Relaxed crystal structures

Co16Ru47Zn (Cm), relaxed in r2SCAN:
{"group": "Cm", "cell": {"a": 10.61, "b": 16.755, "c": 10.609, "beta": 119.9}, "sites": [["Co", "2a", 0, 0, 0], ["Co", "2a", 0.0037, 0, 0.5029], ["Co", "2a", 0.497, 0, 0.9969], ["Co", "2a", 0.5005, 0, 0.4999], ["Co", "4b", 0.0014, 0.2502, 0.5006], ["Co", "4b", 0.1669, 0.125, 0.8327], ["Co", "4b", 0.1674, 0.3733, 0.3325], ["Co", "4b", 0.1671, 0.3748, 0.8328], ["Co", "4b", 0.1678, 0.1251, 0.3328], ["Co", "4b", 0.4998, 0.2503, 0.999], ["Ru", "2a", 0.0043, 0, 0.2504], ["Ru", "2a", 0.0044, 0, 0.7511], ["Ru", "2a", 0.2483, 0, 0.4961], ["Ru", "2a", 0.2489, 0, 0.7522], ["Ru", "2a", 0.2492, 0, 0.9957], ["Ru", "2a", 0.2507, 0, 0.2531], ["Ru", "2a", 0.5034, 0, 0.2519], ["Ru", "2a", 0.5039, 0, 0.7524], ["Ru", "2a", 0.7471, 0, 0.75], ["Ru", "2a", 0.748, 0, 0.496], ["Ru", "2a", 0.7493, 0, 0.996], ["Ru", "4b", 0.0044, 0.2497, 0.7514], ["Ru", "4b", 0.005, 0.2496, 0.2521], ["Ru", "4b", 0.1633, 0.3748, 0.581], ["Ru", "4b", 0.1636, 0.125, 0.0812], ["Ru", "4b", 0.1637, 0.1248, 0.582], ["Ru", "4b", 0.1641, 0.3733, 0.0806], ["Ru", "4b", 0.2484, 0.2496, 0.9953], ["Ru", "4b", 0.2487, 0.2497, 0.4959], ["Ru", "4b", 0.2488, 0.25, 0.7513], ["Ru", "4b", 0.249, 0.2509, 0.2513], ["Ru", "4b", 0.4186, 0.1253, 0.8369], ["Ru", "4b", 0.4195, 0.3752, 0.8368], ["Ru", "4b", 0.4186, 0.3756, 0.5802], ["Ru", "4b", 0.4196, 0.1252, 0.5816], ["Ru", "4b", 0.4199, 0.1255, 0.3375], ["Ru", "4b", 0.4202, 0.3736, 0.3364], ["Ru", "4b", 0.4196, 0.3747, 0.0809], ["Ru", "4b", 0.4207, 0.1251, 0.0824], ["Zn", "2a", 0.7499, 0, 0.2501]]}

Co16Ru47Cd (Cm), relaxed in r2SCAN:
{"group": "Cm", "cell": {"a": 10.637, "b": 16.791, "c": 10.636, "beta": 119.97}, "sites": [["Co", "2a", 0, 0, 0], ["Co", "2a", 0.0063, 0, 0.5069], ["Co", "2a", 0.4933, 0, 0.9943], ["Co", "2a", 0.5006, 0, 0.5004], ["Co", "4b", 0.0015, 0.2509, 0.5017], ["Co", "4b", 0.3326, 0.1254, 0.1673], ["Co", "4b", 0.3333, 0.3743, 0.6676], ["Co", "4b", 0.3335, 0.1247, 0.6675], ["Co", "4b", 0.3348, 0.3714, 0.1653], ["Co", "4b", 0.4988, 0.2505, 0.9983], ["Ru", "2a", 0.0016, 0, 0.2465], ["Ru", "2a", 0.2495, 0, 0.2462], ["Ru", "2a", 0.2512, 0, 0.5046], ["Ru", "2a", 0.2514, 0, 0.748], ["Ru", "2a", 0.2525, 0, 0.0039], ["Ru", "2a", 0.4928, 0, 0.2504], ["Ru", "2a", 0.496, 0, 0.749], ["Ru", "2a", 0.7505, 0, 0.5077], ["Ru", "2a", 0.7539, 0, 0.7502], ["Ru", "2a", 0.7544, 0, 0.9995], ["Ru", "2a", 0.9965, 0, 0.7473], ["Ru", "4b", 0.0759, 0.3711, 0.1622], ["Ru", "4b", 0.0785, 0.1246, 0.4169], ["Ru", "4b", 0.081, 0.1252, 0.9182], ["Ru", "4b", 0.0807, 0.126, 0.1622], ["Ru", "4b", 0.081, 0.3748, 0.4192], ["Ru", "4b", 0.081, 0.3752, 0.6635], ["Ru", "4b", 0.0818, 0.1256, 0.6633], ["Ru", "4b", 0.0825, 0.3757, 0.9206], ["Ru", "4b", 0.2514, 0.2494, 0.0037], ["Ru", "4b", 0.2511, 0.2486, 0.5052], ["Ru", "4b", 0.2514, 0.2507, 0.2487], ["Ru", "4b", 0.2516, 0.2498, 0.7486], ["Ru", "4b", 0.3367, 0.1249, 0.4193], ["Ru", "4b", 0.3366, 0.125, 0.9177], ["Ru", "4b", 0.3375, 0.3704, 0.4239], ["Ru", "4b", 0.3373, 0.3743, 0.9184], ["Ru", "4b", 0.4953, 0.25, 0.2488], ["Ru", "4b", 0.496, 0.2493, 0.7489], ["Cd", "2a", 0.751, 0, 0.25]]}

Co16Ru47Ga (Cm), relaxed in r2SCAN:
{"group": "Cm", "cell": {"a": 10.611, "b": 16.757, "c": 10.61, "beta": 119.89}, "sites": [["Co", "2a", 0, 0, 0], ["Co", "2a", 0.0042, 0, 0.503], ["Co", "2a", 0.497, 0, 0.9963], ["Co", "2a", 0.5008, 0, 0.4996], ["Co", "4b", 0.0009, 0.2504, 0.5006], ["Co", "4b", 0.333, 0.1251, 0.1669], ["Co", "4b", 0.3333, 0.3734, 0.1671], ["Co", "4b", 0.3338, 0.1249, 0.6669], ["Co", "4b", 0.3336, 0.3749, 0.6669], ["Co", "4b", 0.4994, 0.2502, 0.9991], ["Ru", "2a", 0.25, 0, 0.2465], ["Ru", "2a", 0.2524, 0, 0.0035], ["Ru", "2a", 0.2515, 0, 0.504], ["Ru", "2a", 0.2519, 0, 0.7475], ["Ru", "2a", 0.4962, 0, 0.2497], ["Ru", "2a", 0.4963, 0, 0.7486], ["Ru", "2a", 0.7511, 0, 0.5039], ["Ru", "2a", 0.7521, 0, 0.0031], ["Ru", "2a", 0.7536, 0, 0.7498], ["Ru", "2a", 0.9968, 0, 0.7473], ["Ru", "2a", 0.9978, 0, 0.2483], ["Ru", "4b", 0.0803, 0.3738, 0.1631], ["Ru", "4b", 0.0807, 0.1254, 0.4178], ["Ru", "4b", 0.0811, 0.1251, 0.9181], ["Ru", "4b", 0.0809, 0.1255, 0.1622], ["Ru", "4b", 0.0811, 0.3745, 0.4188], ["Ru", "4b", 0.0814, 0.3752, 0.6628], ["Ru", "4b", 0.0823, 0.1253, 0.6629], ["Ru", "4b", 0.0817, 0.3753, 0.9189], ["Ru", "4b", 0.2519, 0.2497, 0.0038], ["Ru", "4b", 0.2524, 0.2496, 0.5045], ["Ru", "4b", 0.2521, 0.2501, 0.7485], ["Ru", "4b", 0.2516, 0.2508, 0.2483], ["Ru", "4b", 0.3372, 0.1251, 0.4185], ["Ru", "4b", 0.337, 0.1248, 0.9176], ["Ru", "4b", 0.3369, 0.3735, 0.4192], ["Ru", "4b", 0.3374, 0.3748, 0.9188], ["Ru", "4b", 0.4958, 0.2498, 0.2477], ["Ru", "4b", 0.4962, 0.2498, 0.7482], ["Ga", "2a", 0.7508, 0, 0.2495]]}

Co16Ru47Cu (Cm), relaxed in r2SCAN:
{"group": "Cm", "cell": {"a": 10.606, "b": 16.741, "c": 10.605, "beta": 119.9}, "sites": [["Co", "2a", 0, 0, 0], ["Co", "2a", 0.0024, 0, 0.5024], ["Co", "2a", 0.4971, 0, 0.9978], ["Co", "2a", 0.5001, 0, 0.4999], ["Co", "4b", 0.0002, 0.2501, 0.5006], ["Co", "4b", 0.3327, 0.125, 0.1672], ["Co", "4b", 0.3328, 0.3737, 0.1678], ["Co", "4b", 0.3334, 0.375, 0.6672], ["Co", "4b", 0.3336, 0.1251, 0.6671], ["Co", "4b", 0.4993, 0.2501, 0.9998], ["Ru", "2a", 0.2502, 0, 0.2474], ["Ru", "2a", 0.252, 0, 0.0039], ["Ru", "2a", 0.2516, 0, 0.5042], ["Ru", "2a", 0.2516, 0, 0.7478], ["Ru", "2a", 0.4961, 0, 0.7486], ["Ru", "2a", 0.4969, 0, 0.2485], ["Ru", "2a", 0.7523, 0, 0.0059], ["Ru", "2a", 0.7519, 0, 0.5031], ["Ru", "2a", 0.753, 0, 0.7495], ["Ru", "2a", 0.9949, 0, 0.2482], ["Ru", "2a", 0.9965, 0, 0.7478], ["Ru", "4b", 0.0803, 0.125, 0.4178], ["Ru", "4b", 0.0806, 0.1252, 0.1627], ["Ru", "4b", 0.0809, 0.1253, 0.9185], ["Ru", "4b", 0.0815, 0.3743, 0.1636], ["Ru", "4b", 0.081, 0.3748, 0.4189], ["Ru", "4b", 0.081, 0.3751, 0.6629], ["Ru", "4b", 0.0817, 0.1253, 0.663], ["Ru", "4b", 0.0816, 0.3757, 0.9194], ["Ru", "4b", 0.252, 0.2497, 0.0042], ["Ru", "4b", 0.2522, 0.25, 0.5045], ["Ru", "4b", 0.2518, 0.2501, 0.7485], ["Ru", "4b", 0.2516, 0.2507, 0.2487], ["Ru", "4b", 0.3362, 0.3741, 0.4182], ["Ru", "4b", 0.337, 0.125, 0.4187], ["Ru", "4b", 0.3367, 0.1249, 0.9182], ["Ru", "4b", 0.337, 0.3751, 0.919], ["Ru", "4b", 0.4956, 0.2494, 0.2475], ["Ru", "4b", 0.4961, 0.2497, 0.7486], ["Cu", "2a", 0.7501, 0, 0.2499]]}

Co16Ru47Ge (Cm), relaxed in r2SCAN:
{"group": "Cm", "cell": {"a": 10.611, "b": 16.756, "c": 10.61, "beta": 119.86}, "sites": [["Co", "2a", 0, 0, 0], ["Co", "2a", 0.0041, 0, 0.504], ["Co", "2a", 0.4958, 0, 0.9962], ["Co", "2a", 0.501, 0, 0.4994], ["Co", "4b", 0.0002, 0.2498, 0.9991], ["Co", "4b", 0.0013, 0.2501, 0.5002], ["Co", "4b", 0.167, 0.125, 0.8328], ["Co", "4b", 0.1674, 0.3733, 0.3327], ["Co", "4b", 0.1672, 0.375, 0.8327], ["Co", "4b", 0.1677, 0.1251, 0.3327], ["Ru", "2a", 0.0045, 0, 0.7511], ["Ru", "2a", 0.0049, 0, 0.2496], ["Ru", "2a", 0.2485, 0, 0.4961], ["Ru", "2a", 0.2488, 0, 0.752], ["Ru", "2a", 0.2492, 0, 0.9957], ["Ru", "2a", 0.2508, 0, 0.2529], ["Ru", "2a", 0.5035, 0, 0.2506], ["Ru", "2a", 0.5039, 0, 0.752], ["Ru", "2a", 0.7474, 0, 0.7497], ["Ru", "2a", 0.7494, 0, 0.4963], ["Ru", "2a", 0.7499, 0, 0.9954], ["Ru", "4b", 0.0049, 0.2498, 0.252], ["Ru", "4b", 0.0046, 0.2499, 0.7515], ["Ru", "4b", 0.1635, 0.3749, 0.5808], ["Ru", "4b", 0.1635, 0.1252, 0.0812], ["Ru", "4b", 0.1639, 0.1249, 0.582], ["Ru", "4b", 0.1637, 0.3743, 0.0808], ["Ru", "4b", 0.2481, 0.2498, 0.9952], ["Ru", "4b", 0.249, 0.2497, 0.4957], ["Ru", "4b", 0.2487, 0.2502, 0.7511], ["Ru", "4b", 0.2492, 0.2508, 0.2514], ["Ru", "4b", 0.4184, 0.1253, 0.8365], ["Ru", "4b", 0.4192, 0.1257, 0.0811], ["Ru", "4b", 0.4194, 0.3752, 0.8369], ["Ru", "4b", 0.4199, 0.1254, 0.3373], ["Ru", "4b", 0.4198, 0.125, 0.5814], ["Ru", "4b", 0.4197, 0.3744, 0.0807], ["Ru", "4b", 0.4201, 0.3744, 0.3367], ["Ru", "4b", 0.4197, 0.3749, 0.5814], ["Ge", "2a", 0.75, 0, 0.2503]]}

Co16Ru47Hg (Cm), relaxed in r2SCAN:
{"group": "Cm", "cell": {"a": 10.641, "b": 16.795, "c": 10.644, "beta": 119.98}, "sites": [["Co", "2a", 0, 0, 0], ["Co", "2a", 0.0067, 0, 0.5073], ["Co", "2a", 0.4927, 0, 0.9937], ["Co", "2a", 0.5005, 0, 0.5004], ["Co", "4b", 0.0015, 0.2509, 0.5015], ["Co", "4b", 0.3323, 0.1255, 0.1672], ["Co", "4b", 0.3334, 0.1248, 0.6673], ["Co", "4b", 0.3332, 0.3743, 0.6674], ["Co", "4b", 0.3349, 0.3713, 0.165], ["Co", "4b", 0.4986, 0.2505, 0.9981], ["Ru", "2a", 0.0018, 0, 0.2463], ["Ru", "2a", 0.2494, 0, 0.2462], ["Ru", "2a", 0.2514, 0, 0.5046], ["Ru", "2a", 0.2512, 0, 0.748], ["Ru", "2a", 0.2523, 0, 0.0038], ["Ru", "2a", 0.4919, 0, 0.2501], ["Ru", "2a", 0.4959, 0, 0.7486], ["Ru", "2a", 0.7506, 0, 0.5082], ["Ru", "2a", 0.7536, 0, 0.75], ["Ru", "2a", 0.7544, 0, 0.999], ["Ru", "2a", 0.9965, 0, 0.7474], ["Ru", "4b", 0.0751, 0.3708, 0.1616], ["Ru", "4b", 0.0793, 0.1247, 0.4175], ["Ru", "4b", 0.0808, 0.1252, 0.9181], ["Ru", "4b", 0.0807, 0.126, 0.1621], ["Ru", "4b", 0.0809, 0.3748, 0.4191], ["Ru", "4b", 0.0809, 0.3752, 0.6633], ["Ru", "4b", 0.0817, 0.1256, 0.6632], ["Ru", "4b", 0.0818, 0.3755, 0.9196], ["Ru", "4b", 0.2513, 0.2494, 0.0035], ["Ru", "4b", 0.2511, 0.2487, 0.5052], ["Ru", "4b", 0.2512, 0.2505, 0.2486], ["Ru", "4b", 0.2515, 0.2499, 0.7485], ["Ru", "4b", 0.3363, 0.1251, 0.9175], ["Ru", "4b", 0.3367, 0.1248, 0.4191], ["Ru", "4b", 0.3371, 0.3743, 0.9182], ["Ru", "4b", 0.3378, 0.3702, 0.4243], ["Ru", "4b", 0.495, 0.2501, 0.2487], ["Ru", "4b", 0.4959, 0.2494, 0.7489], ["Hg", "2a", 0.7506, 0, 0.2497]]}

MgCo16Ru47 (Cm), relaxed in r2SCAN:
{"group": "Cm", "cell": {"a": 10.619, "b": 16.774, "c": 10.618, "beta": 119.94}, "sites": [["Mg", "2a", 0, 0, 0], ["Co", "2a", 0.2488, 0, 0.75], ["Co", "2a", 0.2537, 0, 0.2551], ["Co", "2a", 0.7441, 0, 0.7458], ["Co", "2a", 0.7495, 0, 0.2501], ["Co", "4b", 0.0822, 0.1255, 0.4174], ["Co", "4b", 0.0824, 0.3753, 0.4175], ["Co", "4b", 0.0815, 0.3747, 0.9173], ["Co", "4b", 0.0828, 0.1275, 0.9164], ["Co", "4b", 0.2479, 0.2496, 0.7487], ["Co", "4b", 0.25, 0.2508, 0.2513], ["Ru", "2a", 0.0026, 0, 0.5003], ["Ru", "2a", 0.0025, 0, 0.7517], ["Ru", "2a", 0.2455, 0, 0.4973], ["Ru", "2a", 0.2483, 0, 0.9971], ["Ru", "2a", 0.4983, 0, 0.9964], ["Ru", "2a", 0.4998, 0, 0.2544], ["Ru", "2a", 0.5004, 0, 0.4979], ["Ru", "2a", 0.5012, 0, 0.7538], ["Ru", "2a", 0.7439, 0, 0.0002], ["Ru", "2a", 0.7449, 0, 0.4991], ["Ru", "2a", 0.9996, 0, 0.2554], ["Ru", "4b", 0.0003, 0.249, 0.9988], ["Ru", "4b", 0.0005, 0.2501, 0.4986], ["Ru", "4b", 0.0004, 0.2504, 0.7538], ["Ru", "4b", 0.0002, 0.2511, 0.2549], ["Ru", "4b", 0.0854, 0.128, 0.1716], ["Ru", "4b", 0.0861, 0.1256, 0.6689], ["Ru", "4b", 0.0855, 0.375, 0.1691], ["Ru", "4b", 0.0857, 0.3752, 0.6678], ["Ru", "4b", 0.2444, 0.2501, 0.9986], ["Ru", "4b", 0.2449, 0.2506, 0.4988], ["Ru", "4b", 0.327, 0.1247, 0.1666], ["Ru", "4b", 0.3272, 0.3726, 0.9133], ["Ru", "4b", 0.3295, 0.1259, 0.9124], ["Ru", "4b", 0.3299, 0.1252, 0.6683], ["Ru", "4b", 0.3299, 0.375, 0.169], ["Ru", "4b", 0.3298, 0.3753, 0.4135], ["Ru", "4b", 0.3307, 0.1254, 0.4132], ["Ru", "4b", 0.3317, 0.3759, 0.6711]]}
